Relaxed surfaces of HfSc2N3 (I4/mmm)

Miller indices refer to the conventional cell with roughly a = 3.2 Å, c = 13.5 Å. A slab's termination, or an adsorbate's site, needn't be the most stable one. Unless it was free, the lattice is the bulk crystal's, which may come from another functional.

A (001) slab (2 Hf, 6 N and 4 Sc atoms), relaxed in RPBE:
12
Lattice="3.2202 0 0 0 3.2202 0 0 0 26.4098" pbc="T T F"
Sc 0 0 7.572
N 1.61 1.61 7.558
N 0 0 9.773
Hf 1.61 1.61 9.815
N 1.61 1.61 12.047
Sc 0 0 12.11
Sc 1.61 1.61 14.3
N 0 0 14.363
Hf 0 0 16.595
N 1.61 1.61 16.637
Sc 1.61 1.61 18.838
N 0 0 18.852

A (001) slab with O added as an adsorbate (8 Hf, 24 N, 1 O and 16 Sc atoms), relaxed in RPBE with the first 24 atoms held:
49
Lattice="6.4403 0 0 0 6.4403 0 0 0 26.4098" pbc="T T F"
Sc 0 0 6.322
Sc 3.22 0 6.322
N 1.61 1.61 6.308
N 4.83 1.61 6.308
Sc 0 3.22 6.322
Sc 3.22 3.22 6.322
N 1.61 4.83 6.308
N 4.83 4.83 6.308
N 0 0 8.523
N 3.22 0 8.523
N 0 3.22 8.523
N 3.22 3.22 8.523
Hf 1.61 1.61 8.565
Hf 4.83 1.61 8.565
Hf 1.61 4.83 8.565
Hf 4.83 4.83 8.565
N 1.61 1.61 10.797
N 4.83 1.61 10.797
N 1.61 4.83 10.797
N 4.83 4.83 10.797
Sc 0 0 10.86
Sc 3.22 0 10.86
Sc 0 3.22 10.86
Sc 3.22 3.22 10.86
Sc 1.61 1.621 13.042
Sc 1.61 4.82 13.042
N 3.225 0 13.11
N 6.435 0 13.11
Sc 4.83 1.619 13.064
N 0 3.22 13.134
N 3.22 3.22 13.134
Sc 4.83 4.821 13.064
Hf 0.031 0 15.373
Hf 3.189 0 15.373
N 1.61 1.608 15.364
N 4.83 1.633 15.381
N 1.61 4.832 15.364
N 4.83 4.807 15.381
Hf 0.039 3.22 15.452
Hf 3.181 3.22 15.452
N 3.345 0 17.452
N 6.316 0 17.452
Sc 4.83 1.605 17.609
N 3.246 3.22 17.62
N 6.414 3.22 17.62
Sc 4.83 4.835 17.609
Sc 1.61 1.44 18.023
Sc 1.61 5 18.023
O 1.61 0 19.365

A (001) slab (8 Hf, 24 N and 16 Sc atoms), relaxed in RPBE with the first 24 atoms held:
48
Lattice="6.4403 0 0 0 6.4403 0 0 0 26.4098" pbc="T T F"
Sc 0 0 6.322
Sc 3.22 0 6.322
N 1.61 1.61 6.308
N 4.83 1.61 6.308
Sc 0 3.22 6.322
Sc 3.22 3.22 6.322
N 1.61 4.83 6.308
N 4.83 4.83 6.308
N 0 0 8.523
N 3.22 0 8.523
N 0 3.22 8.523
N 3.22 3.22 8.523
Hf 1.61 1.61 8.565
Hf 4.83 1.61 8.565
Hf 1.61 4.83 8.565
Hf 4.83 4.83 8.565
N 1.61 1.61 10.797
N 4.83 1.61 10.797
N 1.61 4.83 10.797
N 4.83 4.83 10.797
Sc 0 0 10.86
Sc 3.22 0 10.86
Sc 0 3.22 10.86
Sc 3.22 3.22 10.86
N 0 0 13.114
N 3.22 0 13.114
Sc 1.61 1.61 13.053
Sc 4.83 1.61 13.052
N 0 3.22 13.114
N 3.22 3.22 13.114
Sc 1.61 4.83 13.053
Sc 4.83 4.83 13.052
Hf 0 0 15.346
Hf 3.22 0 15.346
Hf 0 3.22 15.346
Hf 3.22 3.22 15.346
N 1.61 1.611 15.384
N 4.83 1.61 15.384
N 1.61 4.83 15.384
N 4.83 4.831 15.384
N 0.001 0 17.601
N 3.219 0 17.601
Sc 1.61 1.608 17.589
Sc 4.83 1.611 17.588
N 3.221 3.22 17.6
N 6.439 3.22 17.6
Sc 1.61 4.832 17.589
Sc 4.83 4.829 17.588

A (110) slab (4 Hf, 12 N and 8 Sc atoms), relaxed in RPBE:
24
Lattice="4.554 0 0 -2.277 6.8073 0 0 0 21.831" pbc="T T F"
N 2.277 0 7.515
N 0 2.23 7.497
N 2.277 4.577 7.497
Hf 0 0 7.625
Sc 2.277 2.289 7.575
Sc 0 4.519 7.575
N 0 0 9.734
Hf 2.277 0 9.812
Sc 0 2.309 9.791
N 2.277 2.252 9.753
Sc 2.277 4.498 9.791
N 0 4.555 9.753
Hf 0 0 12.019
Sc 2.277 2.309 12.04
Sc 0 4.498 12.04
N 2.277 0 12.097
N 0 2.252 12.078
N 2.277 4.555 12.078
Hf 2.277 0 14.206
N 0 0 14.316
N 2.277 2.23 14.334
Sc 0 2.289 14.256
Sc 2.277 4.519 14.256
N 0 4.577 14.334

A (110) slab with O added as an adsorbate (8 Hf, 24 N, 1 O and 16 Sc atoms), relaxed in RPBE with the first 24 atoms held:
49
Lattice="2.277 6.8073 0 -9.108 0 0 0 0 21.831" pbc="T T F"
N -4.554 2.23 6.247
N 0 2.23 6.247
N -6.831 4.577 6.247
N -2.277 4.577 6.247
N -6.831 0 6.265
N -2.277 0 6.265
Sc -6.831 2.289 6.325
Sc -2.277 2.289 6.325
Sc -4.554 4.519 6.325
Sc 0 4.519 6.325
Hf -4.554 0 6.375
Hf 0 0 6.375
N -4.554 0 8.484
N 0 0 8.484
N -6.831 2.252 8.503
Sc -4.554 2.309 8.541
N -2.277 2.252 8.503
Sc 0 2.309 8.541
Sc -6.831 4.498 8.541
Sc -2.277 4.498 8.541
N -4.554 4.555 8.503
N 0 4.555 8.503
Hf -6.831 0 8.562
Hf -2.277 0 8.562
Hf -9.062 0.002 10.815
N -6.831 0 10.763
N -4.559 2.244 10.834
N 0.005 2.248 10.839
Sc -2.28 2.304 10.809
Sc 0.003 4.503 10.809
N -6.826 4.564 10.834
N -2.282 4.56 10.839
Hf -2.323 6.806 10.815
N -2.277 0 10.862
Sc -6.828 2.273 10.855
Sc -4.557 4.534 10.855
Hf -2.277 0 12.976
N -0.041 0.004 13.029
Sc 0.007 2.293 13.048
Sc -2.285 4.514 13.048
N -2.236 6.803 13.028
N -2.272 2.231 13.071
N -6.837 2.296 13.051
Sc -4.562 2.301 13.057
Sc -6.824 4.506 13.056
N -4.548 4.511 13.051
N -0.005 4.576 13.071
Hf -6.831 0 13.528
O -6.827 0.001 15.335

A (110) slab with O added as an adsorbate (8 Hf, 24 N, 1 O and 16 Sc atoms), relaxed in RPBE with the first 24 atoms held:
49
Lattice="2.277 6.8073 0 -9.108 0 0 0 0 21.831" pbc="T T F"
N -4.554 2.23 6.247
N 0 2.23 6.247
N -6.831 4.577 6.247
N -2.277 4.577 6.247
N -6.831 0 6.265
N -2.277 0 6.265
Sc -6.831 2.289 6.325
Sc -2.277 2.289 6.325
Sc -4.554 4.519 6.325
Sc 0 4.519 6.325
Hf -4.554 0 6.375
Hf 0 0 6.375
N -4.554 0 8.484
N 0 0 8.484
N -6.831 2.252 8.503
Sc -4.554 2.309 8.541
N -2.277 2.252 8.503
Sc 0 2.309 8.541
Sc -6.831 4.498 8.541
Sc -2.277 4.498 8.541
N -4.554 4.555 8.503
N 0 4.555 8.503
Hf -6.831 0 8.562
Hf -2.277 0 8.562
Hf -9.056 0.014 10.79
Hf -4.587 0.02 10.809
N -2.263 0.003 10.841
N -4.564 2.24 10.79
Sc -6.801 2.3 10.831
Sc -2.316 2.301 10.826
N -0.017 2.255 10.81
N -2.294 4.536 10.835
Sc -0.002 4.502 10.788
N -6.812 4.583 10.821
N -6.814 0.003 10.859
Sc -4.552 4.494 10.88
N -6.933 2.375 12.925
N -2.162 6.714 12.921
Sc 0.007 2.314 13.004
Sc -6.825 4.536 13.018
Sc -2.287 4.49 13.036
Hf 0.012 6.807 12.953
N -9.085 0.025 13.068
N -2.291 2.208 13.112
N -0.001 4.581 13.058
N -4.553 4.594 13.159
Hf -6.764 0.06 13.31
Sc -4.701 2.154 13.44
O -5.823 0.987 14.771

A (110) slab (8 Hf, 24 N and 16 Sc atoms), relaxed in RPBE with the first 24 atoms held:
48
Lattice="2.277 6.8073 0 -9.108 0 0 0 0 21.831" pbc="T T F"
N -4.554 2.23 6.247
N 0 2.23 6.247
N -6.831 4.577 6.247
N -2.277 4.577 6.247
N -6.831 0 6.265
N -2.277 0 6.265
Sc -6.831 2.289 6.325
Sc -2.277 2.289 6.325
Sc -4.554 4.519 6.325
Sc 0 4.519 6.325
Hf -4.554 0 6.375
Hf 0 0 6.375
N -4.554 0 8.484
N 0 0 8.484
N -6.831 2.252 8.503
Sc -4.554 2.309 8.541
N -2.277 2.252 8.503
Sc 0 2.309 8.541
Sc -6.831 4.498 8.541
Sc -2.277 4.498 8.541
N -4.554 4.555 8.503
N 0 4.555 8.503
Hf -6.831 0 8.562
Hf -2.277 0 8.562
N -6.831 0 10.84
Hf -4.554 0 10.779
N -2.277 0 10.84
Hf 0 0 10.779
Sc -6.831 2.313 10.794
N -4.554 2.252 10.829
Sc -2.277 2.313 10.794
N -0.001 2.252 10.829
Sc -4.554 4.494 10.794
Sc 0 4.494 10.794
N -6.831 4.555 10.829
N -2.276 4.555 10.829
Hf -6.831 0 12.958
Hf -2.277 0 12.958
Sc -4.554 2.292 13.009
Sc 0 2.293 13.008
Sc -6.831 4.515 13.009
Sc -2.277 4.515 13.008
N -4.554 0 13.053
N 0 0 13.053
N -6.831 2.23 13.091
N -2.277 2.23 13.092
N -4.554 4.577 13.091
N 0 4.578 13.092
